Relaxed structures: Pnma IrSi(010) on Cmcm BaPdS2(110)

1 cell of IrSi(010) on 1 of BaPdS2(110), with [100] along [001]; the film is strained by +1.4% and +1.2% in the plane and −3.1% along its normal. The learned potential PET-MAD placed the film on the substrate, for up to three pairs of terminations. DFT then relaxed up to 6 Å on each side of the interface, with the rest of the substrate held and the rest of the film rigid, and the same atoms of each slab alone.

The interface (8 Ba, 16 Ir, 8 Pd, 16 S and 16 Si atoms), relaxed in r2SCAN+rVV10:
64
Lattice="5.6048 0 0 0 6.3187 0 0 0 48" pbc="T T F"
S 4.204 4.353 6.998
Ba 4.206 1.13 7.208
S 1.404 6.271 8.029
Pd 0.011 4.503 8.875
Pd 2.798 4.508 8.879
S 4.206 2.796 9.747
S 1.402 4.587 10.827
Ba 1.404 1.384 10.931
Ba 4.204 4.122 12.635
S 4.204 0.945 12.725
S 1.401 2.681 13.828
Pd 0 0.95 14.634
Pd 2.802 0.95 14.634
S 4.204 5.538 15.441
S 1.401 0.955 16.544
Ba 1.401 4.097 16.634
Ba 4.204 0.487 18.355
S 4.204 3.629 18.445
S 1.401 5.365 19.548
Pd 0 3.634 20.355
Pd 2.802 3.634 20.355
S 4.204 1.904 21.161
S 1.401 3.639 22.264
Ba 1.401 0.463 22.354
Ba 4.177 3.159 23.976
S 4.129 6.279 24.581
S 1.351 2.072 25.089
Pd 5.561 0.661 26.425
Pd 2.8 0.739 26.506
Ba 1.412 4.268 27.266
S 4.229 5.554 27.811
S 1.28 1.404 28.165
Si 1.024 0.329 30.053
Ir 4.745 5.109 30.091
Si 3.738 2.919 30.166
Ir 1.957 4.451 30.309
Ir 4.841 1.345 31.533
Si 0.241 3.533 31.564
Si 3.065 6.002 31.598
Ir 2.037 1.868 31.666
Ir 4.809 5.05 33.137
Si 0.998 0.374 33.212
Si 3.81 2.792 33.198
Ir 2.011 4.47 33.259
Ir 4.846 1.304 34.787
Ir 2.043 1.883 34.791
Si 0.248 3.558 34.751
Si 3.06 5.967 34.77
Si 1.018 0.391 36.353
Si 3.82 2.803 36.353
Ir 2.022 4.488 36.352
Ir 4.824 5.026 36.353
Ir 4.867 1.298 37.869
Ir 2.062 1.898 37.872
Si 0.278 3.568 37.933
Si 3.08 5.947 37.931
Si 1.013 0.366 39.51
Si 3.813 2.832 39.505
Ir 2.057 4.519 39.595
Ir 4.859 4.995 39.597
Ir 4.911 1.31 40.829
Ir 2.108 1.891 40.833
Si 0.291 3.413 41.007
Si 3.093 6.107 41.007

The strained slab of Pnma IrSi(010) alone (16 Ir and 16 Si atoms), relaxed in r2SCAN+rVV10:
32
Lattice="5.6048 0 0 0 6.3187 0 0 0 24" pbc="T T F"
Si 0.978 0.262 6.549
Si 3.78 2.944 6.55
Ir 1.951 4.474 6.702
Ir 4.753 5.05 6.701
Ir 4.818 1.354 7.98
Ir 2.015 1.852 7.978
Si 0.25 3.535 8.027
Si 3.053 5.99 8.028
Si 0.994 0.404 9.619
Si 3.796 2.802 9.62
Ir 2 4.457 9.67
Ir 4.802 5.067 9.67
Ir 4.837 1.319 11.217
Ir 2.035 1.885 11.218
Si 0.241 3.545 11.188
Si 3.044 5.977 11.189
Si 1.008 0.395 12.776
Si 3.81 2.807 12.776
Ir 2.012 4.492 12.775
Ir 4.814 5.03 12.776
Ir 4.857 1.302 14.292
Ir 2.052 1.902 14.294
Si 0.268 3.572 14.356
Si 3.07 5.951 14.354
Si 1.003 0.37 15.932
Si 3.803 2.836 15.928
Ir 2.047 4.522 16.018
Ir 4.849 4.999 16.02
Ir 4.901 1.314 17.252
Ir 2.098 1.895 17.256
Si 0.281 3.417 17.43
Si 3.083 6.11 17.429
